Relaxed structures from a DFT study of an adlayer of atomic Zr on Si-terminated ZrSi2(021) (axes c < a < b)

They can include metastable forms and reference structures, such as a clean host or a free molecule. Learned potentials proposed many of the starting structures, and made any amorphous part.

A slab (Si36Zr26), relaxed in rev-vdW-DF2 with the first 30 atoms held:
62
Lattice="9.9472 0 0 -3.7619 9.2084 0 0 0 25" pbc="T T F"
Si 2.498 0.55 6
Si 4.559 3.619 6
Si 6.621 6.689 6
Si 7.399 1.712 6.352
Si -0.487 4.781 6.352
Si 1.575 7.851 6.352
Zr 9.669 0.187 7.045
Zr 1.783 3.256 7.045
Zr 3.845 6.326 7.045
Zr 4.782 1.242 7.301
Zr 6.844 4.311 7.301
Zr -1.041 7.381 7.301
Si -0.833 2.787 7.994
Si 1.229 5.856 7.994
Si 3.291 8.926 7.994
Si 2.007 0.879 8.345
Si 4.068 3.949 8.345
Si 6.13 7.018 8.345
Si 5.917 2.707 9.291
Si -1.969 5.777 9.291
Si 0.093 8.846 9.291
Si 8.756 0.8 9.642
Si 0.871 3.869 9.642
Si 2.932 6.939 9.642
Zr 3.141 2.345 10.335
Zr 5.202 5.414 10.335
Zr -2.683 8.484 10.335
Zr 6.14 0.33 10.591
Zr 8.202 3.4 10.591
Zr 0.316 6.469 10.591
Si 0.519 1.881 11.243
Si 4.64 8.017 11.243
Si 2.577 4.95 11.261
Si 5.406 3.05 11.687
Si -2.476 6.12 11.681
Si -0.417 9.186 11.681
Si 7.252 1.81 12.553
Si -0.69 4.923 12.648
Si 1.367 7.985 12.648
Si 2.236 2.944 12.916
Si 4.305 6.024 12.916
Si -3.584 9.089 12.927
Zr 4.55 1.394 13.747
Zr 6.615 4.469 13.748
Zr -0.407 2.541 13.755
Zr 1.641 5.579 13.771
Zr -1.272 7.536 13.75
Zr 3.679 8.625 13.755
Si 3.971 4.014 14.373
Si 1.859 0.889 14.453
Si 6.066 7.152 14.453
Si 7.09 1.92 14.912
Si -0.726 5.049 15.186
Si 1.238 7.97 15.187
Zr 1.902 3.137 15.779
Zr 4.001 6.261 15.78
Zr 9.489 0.308 15.859
Zr 3.331 0.432 16.602
Zr 5.24 3.162 16.571
Zr 7.045 5.963 16.603
Zr 6.426 0.338 16.825
Zr 8.302 3.134 16.825

A slab (Si36Zr26), relaxed in rev-vdW-DF2 with the first 30 atoms held:
62
Lattice="9.9472 0 0 -3.7619 9.2084 0 0 0 25" pbc="T T F"
Si 2.498 0.55 6
Si 4.559 3.619 6
Si 6.621 6.689 6
Si 7.399 1.712 6.352
Si -0.487 4.781 6.352
Si 1.575 7.851 6.352
Zr 9.669 0.187 7.045
Zr 1.783 3.256 7.045
Zr 3.845 6.326 7.045
Zr 4.782 1.242 7.301
Zr 6.844 4.311 7.301
Zr -1.041 7.381 7.301
Si -0.833 2.787 7.994
Si 1.229 5.856 7.994
Si 3.291 8.926 7.994
Si 2.007 0.879 8.345
Si 4.068 3.949 8.345
Si 6.13 7.018 8.345
Si 5.917 2.707 9.291
Si -1.969 5.777 9.291
Si 0.093 8.846 9.291
Si 8.756 0.8 9.642
Si 0.871 3.869 9.642
Si 2.932 6.939 9.642
Zr 3.141 2.345 10.335
Zr 5.202 5.414 10.335
Zr -2.683 8.484 10.335
Zr 6.14 0.33 10.591
Zr 8.202 3.4 10.591
Zr 0.316 6.469 10.591
Si 0.53 1.879 11.247
Si 2.586 4.944 11.229
Si 4.646 8.007 11.247
Si 5.389 3.062 11.697
Si -2.493 6.125 11.692
Si -0.428 9.2 11.692
Si 7.175 1.862 12.63
Si -0.674 4.904 12.575
Si 1.391 7.978 12.575
Si 2.282 2.947 12.999
Si 4.321 5.981 12.999
Si -3.573 9.082 12.969
Zr -0.443 2.514 13.72
Zr 1.641 5.58 13.698
Zr 3.69 8.668 13.72
Zr 4.532 1.384 13.775
Zr 6.618 4.489 13.775
Zr -1.288 7.547 13.753
Si 1.851 0.994 14.539
Si 5.965 7.119 14.539
Si 3.949 4.029 14.683
Si -0.751 4.985 14.979
Si 1.287 8.018 14.979
Si 7.113 1.904 15.1
Zr 9.479 0.315 15.919
Zr 1.528 3.389 15.86
Zr 3.627 6.512 15.86
Zr -2.417 6.442 16.593
Zr -0.693 9.01 16.593
Zr 6.355 0.034 16.84
Zr 8.556 3.313 16.84
Zr 0.594 6.283 16.852

A slab (Si36Zr26), relaxed in rev-vdW-DF2 with the first 30 atoms held:
62
Lattice="9.9472 0 0 -3.7619 9.2084 0 0 0 25" pbc="T T F"
Si 2.498 0.55 6
Si 4.559 3.619 6
Si 6.621 6.689 6
Si 7.399 1.712 6.352
Si -0.487 4.781 6.352
Si 1.575 7.851 6.352
Zr 9.669 0.187 7.045
Zr 1.783 3.256 7.045
Zr 3.845 6.326 7.045
Zr 4.782 1.242 7.301
Zr 6.844 4.311 7.301
Zr -1.041 7.381 7.301
Si -0.833 2.787 7.994
Si 1.229 5.856 7.994
Si 3.291 8.926 7.994
Si 2.007 0.879 8.345
Si 4.068 3.949 8.345
Si 6.13 7.018 8.345
Si 5.917 2.707 9.291
Si -1.969 5.777 9.291
Si 0.093 8.846 9.291
Si 8.756 0.8 9.642
Si 0.871 3.869 9.642
Si 2.932 6.939 9.642
Zr 3.141 2.345 10.335
Zr 5.202 5.414 10.335
Zr -2.683 8.484 10.335
Zr 6.14 0.33 10.591
Zr 8.202 3.4 10.591
Zr 0.316 6.469 10.591
Si 0.519 1.88 11.246
Si 2.58 4.947 11.247
Si 4.657 8.008 11.248
Si 5.391 3.053 11.696
Si -2.494 6.13 11.687
Si -0.426 9.202 11.696
Si 7.235 1.849 12.587
Si -0.675 4.908 12.582
Si 1.386 7.951 12.587
Si 2.278 2.924 12.965
Si 4.299 5.977 12.955
Si -3.545 9.107 12.955
Zr 6.583 4.473 13.748
Zr -1.289 7.562 13.749
Zr 3.704 8.648 13.709
Zr 4.583 1.376 13.754
Zr -0.382 2.548 13.778
Zr 1.62 5.529 13.779
Si 6.01 7.1 14.438
Si 1.895 1.105 14.601
Si 3.817 3.966 14.599
Si 7.143 1.881 14.995
Si -0.884 5.048 14.959
Si 1.323 8.023 14.996
Zr 9.594 0.199 15.809
Zr 3.81 6.387 15.81
Zr 5.407 3.219 16.588
Zr 7.286 6.235 16.619
Zr -0.567 9.127 16.588
Zr 6.336 0.2 16.836
Zr 8.377 3.285 16.795
Zr 0.487 6.351 16.794

A slab (Si36Zr27), relaxed in rev-vdW-DF2 with the first 30 atoms held:
63
Lattice="9.9472 0 0 -3.7619 9.2084 0 0 0 25" pbc="T T F"
Si 2.498 0.55 6
Si 4.559 3.619 6
Si 6.621 6.689 6
Si 7.399 1.712 6.352
Si -0.487 4.781 6.352
Si 1.575 7.851 6.352
Zr 9.669 0.187 7.045
Zr 1.783 3.256 7.045
Zr 3.845 6.326 7.045
Zr 4.782 1.242 7.301
Zr 6.844 4.311 7.301
Zr -1.041 7.381 7.301
Si -0.833 2.787 7.994
Si 1.229 5.856 7.994
Si 3.291 8.926 7.994
Si 2.007 0.879 8.345
Si 4.068 3.949 8.345
Si 6.13 7.018 8.345
Si 5.917 2.707 9.291
Si -1.969 5.777 9.291
Si 0.093 8.846 9.291
Si 8.756 0.8 9.642
Si 0.871 3.869 9.642
Si 2.932 6.939 9.642
Zr 3.141 2.345 10.335
Zr 5.202 5.414 10.335
Zr -2.683 8.484 10.335
Zr 6.14 0.33 10.591
Zr 8.202 3.4 10.591
Zr 0.316 6.469 10.591
Si 0.524 1.875 11.237
Si 2.586 4.945 11.238
Si 4.648 8.014 11.238
Si 5.391 3.061 11.699
Si -2.495 6.13 11.699
Si -0.433 9.2 11.698
Si 7.197 1.847 12.6
Si -0.689 4.917 12.6
Si 1.372 7.987 12.601
Si 2.259 2.937 12.962
Si 4.321 6.007 12.962
Si -3.565 9.076 12.962
Zr -0.431 2.517 13.72
Zr 1.63 5.587 13.72
Zr 3.692 8.656 13.72
Zr 4.543 1.403 13.791
Zr 6.604 4.473 13.791
Zr -1.281 7.542 13.791
Si 1.863 0.976 14.528
Si 3.924 4.045 14.528
Si 5.986 7.115 14.528
Si 7.145 1.882 15.028
Si -0.741 4.952 15.028
Si 1.321 8.021 15.028
Zr 9.525 0.284 15.862
Zr 1.639 3.353 15.862
Zr 3.701 6.423 15.862
Zr 3.233 0.056 16.618
Zr 5.296 3.126 16.619
Zr 7.356 6.193 16.619
Zr 6.343 0.194 16.869
Zr 8.405 3.263 16.869
Zr 0.519 6.333 16.869

A slab (Si36Zr27), relaxed in rev-vdW-DF2 with the first 30 atoms held:
63
Lattice="9.9472 0 0 -3.7619 9.2084 0 0 0 25" pbc="T T F"
Si 2.498 0.55 6
Si 4.559 3.619 6
Si 6.621 6.689 6
Si 7.399 1.712 6.352
Si -0.487 4.781 6.352
Si 1.575 7.851 6.352
Zr 9.669 0.187 7.045
Zr 1.783 3.256 7.045
Zr 3.845 6.326 7.045
Zr 4.782 1.242 7.301
Zr 6.844 4.311 7.301
Zr -1.041 7.381 7.301
Si -0.833 2.787 7.994
Si 1.229 5.856 7.994
Si 3.291 8.926 7.994
Si 2.007 0.879 8.345
Si 4.068 3.949 8.345
Si 6.13 7.018 8.345
Si 5.917 2.707 9.291
Si -1.969 5.777 9.291
Si 0.093 8.846 9.291
Si 8.756 0.8 9.642
Si 0.871 3.869 9.642
Si 2.932 6.939 9.642
Zr 3.141 2.345 10.335
Zr 5.202 5.414 10.335
Zr -2.683 8.484 10.335
Zr 6.14 0.33 10.591
Zr 8.202 3.4 10.591
Zr 0.316 6.469 10.591
Si 2.574 4.928 11.244
Si 4.658 8.026 11.25
Si 0.519 1.879 11.274
Si 5.42 3.066 11.649
Si -2.495 6.139 11.701
Si -0.436 9.174 11.678
Si -0.692 4.901 12.597
Si 1.382 7.967 12.581
Si 7.191 1.88 12.655
Si 4.277 6.005 12.906
Si 2.213 2.903 12.984
Si -3.549 9.119 12.954
Zr 4.563 1.433 13.63
Zr 6.581 4.476 13.742
Zr 1.611 5.57 13.732
Zr 3.704 8.659 13.708
Zr -0.447 2.501 13.799
Zr -1.268 7.584 13.833
Si 6.01 7.095 14.368
Si 3.867 3.97 14.465
Si 2.057 0.954 14.851
Si -0.8 4.997 15.005
Si 1.482 7.932 15.025
Si 6.96 1.828 15.215
Zr 9.534 0.178 15.761
Zr 3.887 6.252 15.758
Zr 1.538 3.428 15.976
Zr 4.375 0.649 16.525
Zr 7.122 6.129 16.603
Zr 5.314 3.561 16.651
Zr 8.405 3.373 16.872
Zr 0.231 6.533 16.853
Zr -1.853 8.903 17.249

A slab (Si36Zr28), relaxed in rev-vdW-DF2 with the first 30 atoms held:
64
Lattice="9.9472 0 0 -3.7619 9.2084 0 0 0 25" pbc="T T F"
Si 2.498 0.55 6
Si 4.559 3.619 6
Si 6.621 6.689 6
Si 7.399 1.712 6.352
Si -0.487 4.781 6.352
Si 1.575 7.851 6.352
Zr 9.669 0.187 7.045
Zr 1.783 3.256 7.045
Zr 3.845 6.326 7.045
Zr 4.782 1.242 7.301
Zr 6.844 4.311 7.301
Zr -1.041 7.381 7.301
Si -0.833 2.787 7.994
Si 1.229 5.856 7.994
Si 3.291 8.926 7.994
Si 2.007 0.879 8.345
Si 4.068 3.949 8.345
Si 6.13 7.018 8.345
Si 5.917 2.707 9.291
Si -1.969 5.777 9.291
Si 0.093 8.846 9.291
Si 8.756 0.8 9.642
Si 0.871 3.869 9.642
Si 2.932 6.939 9.642
Zr 3.141 2.345 10.335
Zr 5.202 5.414 10.335
Zr -2.683 8.484 10.335
Zr 6.14 0.33 10.591
Zr 8.202 3.4 10.591
Zr 0.316 6.469 10.591
Si 0.524 1.875 11.228
Si 2.583 4.949 11.239
Si 4.642 8.015 11.239
Si 5.391 3.062 11.701
Si -2.496 6.129 11.701
Si -0.429 9.197 11.697
Si 7.191 1.846 12.605
Si -0.689 4.923 12.605
Si 1.374 7.986 12.612
Si 2.255 2.95 12.944
Si -3.578 9.075 12.944
Si 4.319 6.008 12.966
Zr -0.443 2.525 13.703
Zr 1.636 5.584 13.735
Zr 3.696 8.652 13.735
Zr 4.528 1.404 13.778
Zr 6.601 4.475 13.813
Zr -1.287 7.556 13.779
Si 1.848 0.987 14.452
Si 3.924 4.049 14.536
Si 5.983 7.114 14.537
Si 7.125 1.909 15.044
Si -0.773 4.96 15.044
Si 1.317 8.024 15.059
Zr 9.559 0.32 15.879
Zr 1.618 3.309 15.879
Zr 3.703 6.422 15.872
Zr 3.16 0.104 16.61
Zr 5.122 2.927 16.634
Zr -2.473 6.428 16.635
Zr 6.398 0.191 16.894
Zr 8.54 3.172 16.911
Zr 0.543 6.282 16.894
Zr 0.961 1.588 18.179

A slab (Si36Zr28), relaxed in rev-vdW-DF2 with the first 30 atoms held:
64
Lattice="9.9472 0 0 -3.7619 9.2084 0 0 0 25" pbc="T T F"
Si 2.498 0.55 6
Si 4.559 3.619 6
Si 6.621 6.689 6
Si 7.399 1.712 6.352
Si -0.487 4.781 6.352
Si 1.575 7.851 6.352
Zr 9.669 0.187 7.045
Zr 1.783 3.256 7.045
Zr 3.845 6.326 7.045
Zr 4.782 1.242 7.301
Zr 6.844 4.311 7.301
Zr -1.041 7.381 7.301
Si -0.833 2.787 7.994
Si 1.229 5.856 7.994
Si 3.291 8.926 7.994
Si 2.007 0.879 8.345
Si 4.068 3.949 8.345
Si 6.13 7.018 8.345
Si 5.917 2.707 9.291
Si -1.969 5.777 9.291
Si 0.093 8.846 9.291
Si 8.756 0.8 9.642
Si 0.871 3.869 9.642
Si 2.932 6.939 9.642
Zr 3.141 2.345 10.335
Zr 5.202 5.414 10.335
Zr -2.683 8.484 10.335
Zr 6.14 0.33 10.591
Zr 8.202 3.4 10.591
Zr 0.316 6.469 10.591
Si 0.529 1.873 11.223
Si 4.648 8.01 11.245
Si 2.588 4.96 11.263
Si 5.397 3.054 11.674
Si -2.5 6.145 11.696
Si -0.435 9.193 11.693
Si 7.213 1.823 12.563
Si -0.712 4.931 12.61
Si 1.368 7.995 12.614
Si 2.252 2.962 12.953
Si 4.3 6.022 12.977
Si -3.561 9.049 12.983
Zr 4.534 1.425 13.74
Zr -0.425 2.527 13.683
Zr 6.574 4.459 13.729
Zr 3.7 8.646 13.732
Zr 1.602 5.605 13.756
Zr -1.275 7.53 13.829
Si 1.87 0.963 14.495
Si 3.921 4.07 14.537
Si 6.044 7.188 14.71
Si 7.075 1.922 14.938
Si -0.729 4.875 15.066
Si 1.336 8.043 15.069
Zr 9.435 0.539 15.835
Zr 1.675 3.316 15.86
Zr 3.703 6.435 15.907
Zr 3.422 0.435 16.628
Zr 5.23 3.03 16.642
Zr 7.042 5.496 16.624
Zr 6.448 0.256 16.854
Zr 8.413 3.057 16.896
Zr 0.151 6.549 16.897
Zr -2.59 7.96 17.176

A slab (Si36Zr28), relaxed in rev-vdW-DF2 with the first 30 atoms held:
64
Lattice="9.9472 0 0 -3.7619 9.2084 0 0 0 25" pbc="T T F"
Si 2.498 0.55 6
Si 4.559 3.619 6
Si 6.621 6.689 6
Si 7.399 1.712 6.352
Si -0.487 4.781 6.352
Si 1.575 7.851 6.352
Zr 9.669 0.187 7.045
Zr 1.783 3.256 7.045
Zr 3.845 6.326 7.045
Zr 4.782 1.242 7.301
Zr 6.844 4.311 7.301
Zr -1.041 7.381 7.301
Si -0.833 2.787 7.994
Si 1.229 5.856 7.994
Si 3.291 8.926 7.994
Si 2.007 0.879 8.345
Si 4.068 3.949 8.345
Si 6.13 7.018 8.345
Si 5.917 2.707 9.291
Si -1.969 5.777 9.291
Si 0.093 8.846 9.291
Si 8.756 0.8 9.642
Si 0.871 3.869 9.642
Si 2.932 6.939 9.642
Zr 3.141 2.345 10.335
Zr 5.202 5.414 10.335
Zr -2.683 8.484 10.335
Zr 6.14 0.33 10.591
Zr 8.202 3.4 10.591
Zr 0.316 6.469 10.591
Si 0.529 1.873 11.237
Si 2.59 4.941 11.236
Si 4.644 8.017 11.271
Si 5.387 3.056 11.691
Si -2.492 6.128 11.677
Si -0.431 9.205 11.691
Si 7.194 1.861 12.606
Si -0.676 4.908 12.564
Si 1.36 7.985 12.606
Si 2.28 2.922 12.981
Si 4.294 6.02 12.964
Si -3.587 9.097 12.965
Zr -0.425 2.521 13.713
Zr 6.582 4.498 13.743
Zr 1.63 5.579 13.711
Zr -1.313 7.551 13.742
Zr 4.572 1.383 13.799
Zr 3.667 8.673 13.755
Si 5.968 7.13 14.519
Si 1.933 1.068 14.648
Si 3.869 3.947 14.641
Si -0.85 5.024 14.932
Si 7.198 1.898 15.059
Si 1.329 7.963 15.059
Zr 9.574 0.281 15.877
Zr 1.361 3.553 15.868
Zr 3.727 6.378 15.874
Zr 5.655 3.557 16.628
Zr 7.318 6.213 16.64
Zr -0.792 8.752 16.624
Zr 6.023 0.408 16.884
Zr 8.517 3.356 16.881
Zr 0.475 6.19 16.883
Zr 3.417 2.134 17.034

A slab (Si36Zr30, net moment 1 μB), relaxed in rev-vdW-DF2 with the first 30 atoms held:
66
Lattice="9.9472 0 0 -3.7619 9.2084 0 0 0 25" pbc="T T F"
Si 2.498 0.55 6
Si 4.559 3.619 6
Si 6.621 6.689 6
Si 7.399 1.712 6.352
Si -0.487 4.781 6.352
Si 1.575 7.851 6.352
Zr 9.669 0.187 7.045
Zr 1.783 3.256 7.045
Zr 3.845 6.326 7.045
Zr 4.782 1.242 7.301
Zr 6.844 4.311 7.301
Zr -1.041 7.381 7.301
Si -0.833 2.787 7.994
Si 1.229 5.856 7.994
Si 3.291 8.926 7.994
Si 2.007 0.879 8.345
Si 4.068 3.949 8.345
Si 6.13 7.018 8.345
Si 5.917 2.707 9.291
Si -1.969 5.777 9.291
Si 0.093 8.846 9.291
Si 8.756 0.8 9.642
Si 0.871 3.869 9.642
Si 2.932 6.939 9.642
Zr 3.141 2.345 10.335
Zr 5.202 5.414 10.335
Zr -2.683 8.484 10.335
Zr 6.14 0.33 10.591
Zr 8.202 3.4 10.591
Zr 0.316 6.469 10.591
Si 0.532 1.907 11.283
Si 2.563 4.961 11.269
Si 4.622 7.995 11.283
Si 5.428 3.037 11.644
Si -2.458 6.141 11.647
Si -0.429 9.16 11.644
Si -0.671 4.893 12.644
Si 1.403 7.978 12.642
Si 7.15 1.879 12.753
Si 2.244 3.002 12.908
Si 4.257 5.996 12.912
Si -3.62 9.111 12.896
Zr 4.484 1.357 13.583
Zr 6.623 4.545 13.589
Zr -1.238 7.513 13.726
Zr -0.431 2.492 13.828
Zr 1.615 5.596 13.83
Zr 3.716 8.665 13.829
Si 1.937 0.921 14.271
Si 6.062 7.07 14.284
Si -0.981 4.963 15.134
Si 1.221 8.24 15.129
Si 5.189 3.186 15.458
Zr 2.504 3.103 15.67
Zr 4.26 5.702 15.676
Si 7.834 1.423 15.787
Zr -3.696 9.175 15.866
Zr -2.655 6.574 16.647
Zr -0.9 9.189 16.642
Zr 0.719 6.205 16.749
Zr 5.48 1.065 17.024
Zr 0.033 2.899 17.021
Zr 7.258 3.736 17.023
Zr 3.53 8.08 17.011
Zr 4.333 3.751 17.942
Zr 8.279 1.12 18.375

A slab (Si36Zr30), relaxed in rev-vdW-DF2 with the first 30 atoms held:
66
Lattice="9.9472 0 0 -3.7619 9.2084 0 0 0 25" pbc="T T F"
Si 2.498 0.55 6
Si 4.559 3.619 6
Si 6.621 6.689 6
Si 7.399 1.712 6.352
Si -0.487 4.781 6.352
Si 1.575 7.851 6.352
Zr 9.669 0.187 7.045
Zr 1.783 3.256 7.045
Zr 3.845 6.326 7.045
Zr 4.782 1.242 7.301
Zr 6.844 4.311 7.301
Zr -1.041 7.381 7.301
Si -0.833 2.787 7.994
Si 1.229 5.856 7.994
Si 3.291 8.926 7.994
Si 2.007 0.879 8.345
Si 4.068 3.949 8.345
Si 6.13 7.018 8.345
Si 5.917 2.707 9.291
Si -1.969 5.777 9.291
Si 0.093 8.846 9.291
Si 8.756 0.8 9.642
Si 0.871 3.869 9.642
Si 2.932 6.939 9.642
Zr 3.141 2.345 10.335
Zr 5.202 5.414 10.335
Zr -2.683 8.484 10.335
Zr 6.14 0.33 10.591
Zr 8.202 3.4 10.591
Zr 0.316 6.469 10.591
Si 0.518 1.868 11.241
Si 2.587 4.923 11.297
Si 4.676 8.033 11.315
Si 5.426 3.048 11.644
Si -2.512 6.151 11.69
Si -0.413 9.181 11.676
Si 7.22 1.8 12.605
Si 1.406 7.975 12.64
Si -0.731 4.967 12.652
Si 2.21 2.921 12.922
Si 4.292 6.01 12.941
Si -3.544 9.123 12.918
Zr 4.601 1.381 13.643
Zr -0.472 2.576 13.685
Zr 6.565 4.46 13.717
Zr -1.269 7.588 13.732
Zr 1.598 5.603 13.751
Zr 3.739 8.611 13.808
Si 3.932 3.915 14.419
Si 6.131 7.061 14.88
Si 7.042 1.991 15.055
Si -0.843 5.04 15.184
Si 1.288 8.033 15.211
Zr -0.06 0.499 15.645
Si 2.835 0.634 15.582
Zr 1.615 3.301 15.742
Zr 3.723 6.173 15.808
Zr 4.735 2.522 16.634
Zr 6.826 0.022 16.844
Zr 6.582 5.08 16.774
Zr -1.228 3.027 16.907
Zr -1.743 7.503 16.916
Zr 0.865 6.048 16.989
Zr 5.498 7.715 17.672
Zr 1.835 1.262 17.875
Zr 0.564 8.943 17.926

A slab (Si36Zr30), relaxed in rev-vdW-DF2 with the first 30 atoms held:
66
Lattice="9.9472 0 0 -3.7619 9.2084 0 0 0 25" pbc="T T F"
Si 2.498 0.55 6
Si 4.559 3.619 6
Si 6.621 6.689 6
Si 7.399 1.712 6.352
Si -0.487 4.781 6.352
Si 1.575 7.851 6.352
Zr 9.669 0.187 7.045
Zr 1.783 3.256 7.045
Zr 3.845 6.326 7.045
Zr 4.782 1.242 7.301
Zr 6.844 4.311 7.301
Zr -1.041 7.381 7.301
Si -0.833 2.787 7.994
Si 1.229 5.856 7.994
Si 3.291 8.926 7.994
Si 2.007 0.879 8.345
Si 4.068 3.949 8.345
Si 6.13 7.018 8.345
Si 5.917 2.707 9.291
Si -1.969 5.777 9.291
Si 0.093 8.846 9.291
Si 8.756 0.8 9.642
Si 0.871 3.869 9.642
Si 2.932 6.939 9.642
Zr 3.141 2.345 10.335
Zr 5.202 5.414 10.335
Zr -2.683 8.484 10.335
Zr 6.14 0.33 10.591
Zr 8.202 3.4 10.591
Zr 0.316 6.469 10.591
Si 0.522 1.887 11.231
Si 2.573 4.953 11.249
Si 4.636 8.011 11.231
Si 5.402 3.053 11.684
Si -2.49 6.122 11.693
Si -0.424 9.199 11.692
Si 7.219 1.832 12.597
Si -0.684 4.917 12.617
Si 1.374 7.982 12.617
Si -3.583 9.088 12.932
Si 2.264 2.976 12.955
Si 4.287 5.987 12.955
Zr -0.424 2.515 13.732
Zr 3.697 8.65 13.732
Zr 4.553 1.427 13.758
Zr 6.586 4.454 13.758
Zr 1.629 5.588 13.778
Zr -1.295 7.552 13.764
Si 1.873 0.991 14.4
Si 5.976 7.1 14.4
Si 3.908 4.057 14.571
Si 7.104 1.909 15.024
Si -0.763 4.956 15.063
Si 1.309 8.041 15.063
Zr 9.745 0.136 15.932
Zr 1.634 3.25 15.95
Zr 3.794 6.467 15.951
Zr 3.24 0.343 16.597
Zr 7.093 6.08 16.598
Zr 5.271 3.141 16.683
Zr 6.485 0.15 16.905
Zr 8.499 3.149 16.905
Zr 0.31 6.473 16.952
Zr 0.847 1.483 18.342
Zr 5.133 7.863 18.342
Zr -1.996 8.023 18.613

A slab (Si36Zr30), relaxed in rev-vdW-DF2 with the first 30 atoms held:
66
Lattice="9.9472 0 0 -3.7619 9.2084 0 0 0 25" pbc="T T F"
Si 2.498 0.55 6
Si 4.559 3.619 6
Si 6.621 6.689 6
Si 7.399 1.712 6.352
Si -0.487 4.781 6.352
Si 1.575 7.851 6.352
Zr 9.669 0.187 7.045
Zr 1.783 3.256 7.045
Zr 3.845 6.326 7.045
Zr 4.782 1.242 7.301
Zr 6.844 4.311 7.301
Zr -1.041 7.381 7.301
Si -0.833 2.787 7.994
Si 1.229 5.856 7.994
Si 3.291 8.926 7.994
Si 2.007 0.879 8.345
Si 4.068 3.949 8.345
Si 6.13 7.018 8.345
Si 5.917 2.707 9.291
Si -1.969 5.777 9.291
Si 0.093 8.846 9.291
Si 8.756 0.8 9.642
Si 0.871 3.869 9.642
Si 2.932 6.939 9.642
Zr 3.141 2.345 10.335
Zr 5.202 5.414 10.335
Zr -2.683 8.484 10.335
Zr 6.14 0.33 10.591
Zr 8.202 3.4 10.591
Zr 0.316 6.469 10.591
Si 0.535 1.891 11.229
Si 4.644 7.992 11.24
Si 2.553 4.942 11.298
Si 5.366 3.049 11.684
Si -2.452 6.113 11.654
Si -0.4 9.194 11.691
Si 7.198 1.888 12.586
Si 1.411 7.91 12.562
Si -0.714 4.922 12.702
Si 4.241 6.024 12.921
Si -3.541 9.128 12.888
Si 2.311 2.959 13.05
Zr -0.407 2.495 13.723
Zr 6.567 4.511 13.652
Zr -1.274 7.536 13.721
Zr 3.682 8.725 13.676
Zr 4.598 1.405 13.799
Zr 1.609 5.481 13.895
Si 6.058 7.096 14.259
Si 1.954 1.054 14.536
Si 1.257 8.052 14.927
Si 3.797 3.892 14.979
Si 7.221 1.932 15.059
Si -1.083 4.727 15.331
Zr 9.653 0.105 15.727
Zr 3.901 6.652 15.707
Zr 0.981 3.085 16.381
Zr 6.058 3.774 16.65
Zr 7.18 6.53 16.629
Zr -0.845 8.887 16.612
Zr 6.158 0.226 16.814
Zr 0.576 6.346 16.77
Zr 3.77 2.122 17.253
Zr 3.062 4.772 17.492
Zr 8.453 1.977 17.585
Zr -1.19 4.536 18.123

A slab (Si36Zr31), relaxed in rev-vdW-DF2 with the first 30 atoms held:
67
Lattice="9.9472 0 0 -3.7619 9.2084 0 0 0 25" pbc="T T F"
Si 2.498 0.55 6
Si 4.559 3.619 6
Si 6.621 6.689 6
Si 7.399 1.712 6.352
Si -0.487 4.781 6.352
Si 1.575 7.851 6.352
Zr 9.669 0.187 7.045
Zr 1.783 3.256 7.045
Zr 3.845 6.326 7.045
Zr 4.782 1.242 7.301
Zr 6.844 4.311 7.301
Zr -1.041 7.381 7.301
Si -0.833 2.787 7.994
Si 1.229 5.856 7.994
Si 3.291 8.926 7.994
Si 2.007 0.879 8.345
Si 4.068 3.949 8.345
Si 6.13 7.018 8.345
Si 5.917 2.707 9.291
Si -1.969 5.777 9.291
Si 0.093 8.846 9.291
Si 8.756 0.8 9.642
Si 0.871 3.869 9.642
Si 2.932 6.939 9.642
Zr 3.141 2.345 10.335
Zr 5.202 5.414 10.335
Zr -2.683 8.484 10.335
Zr 6.14 0.33 10.591
Zr 8.202 3.4 10.591
Zr 0.316 6.469 10.591
Si 0.526 1.917 11.323
Si 2.564 4.955 11.265
Si 4.619 7.994 11.327
Si 5.433 3.026 11.645
Si -2.426 6.123 11.633
Si -0.414 9.164 11.629
Si 1.43 7.971 12.618
Si 7.182 1.843 12.72
Si -0.683 4.904 12.682
Si 2.243 3.004 12.938
Si 4.254 5.969 12.918
Si -3.603 9.113 12.893
Zr 6.635 4.51 13.545
Zr 4.506 1.355 13.585
Zr -1.232 7.556 13.652
Zr 1.618 5.609 13.816
Zr -0.466 2.467 13.916
Zr 3.71 8.647 13.924
Si 6.114 7.003 14.201
Si 1.962 0.964 14.339
Si 1.18 8.221 15.036
Si 4.745 3.337 15.342
Si -0.434 4.653 15.674
Zr 4.211 5.961 15.725
Zr 2.126 3.238 15.75
Zr -3.636 9.036 15.777
Si 7.878 1.241 16.084
Zr 7.067 3.716 16.457
Zr -2.643 6.527 16.633
Zr -0.859 8.988 16.665
Zr 5.319 1.076 16.871
Zr 1.378 6.304 16.879
Zr 0.01 2.301 17.486
Zr 3.961 8.274 17.61
Zr 4.346 3.904 17.878
Zr -0.904 4.838 18.345
Zr 7.362 1.965 18.713
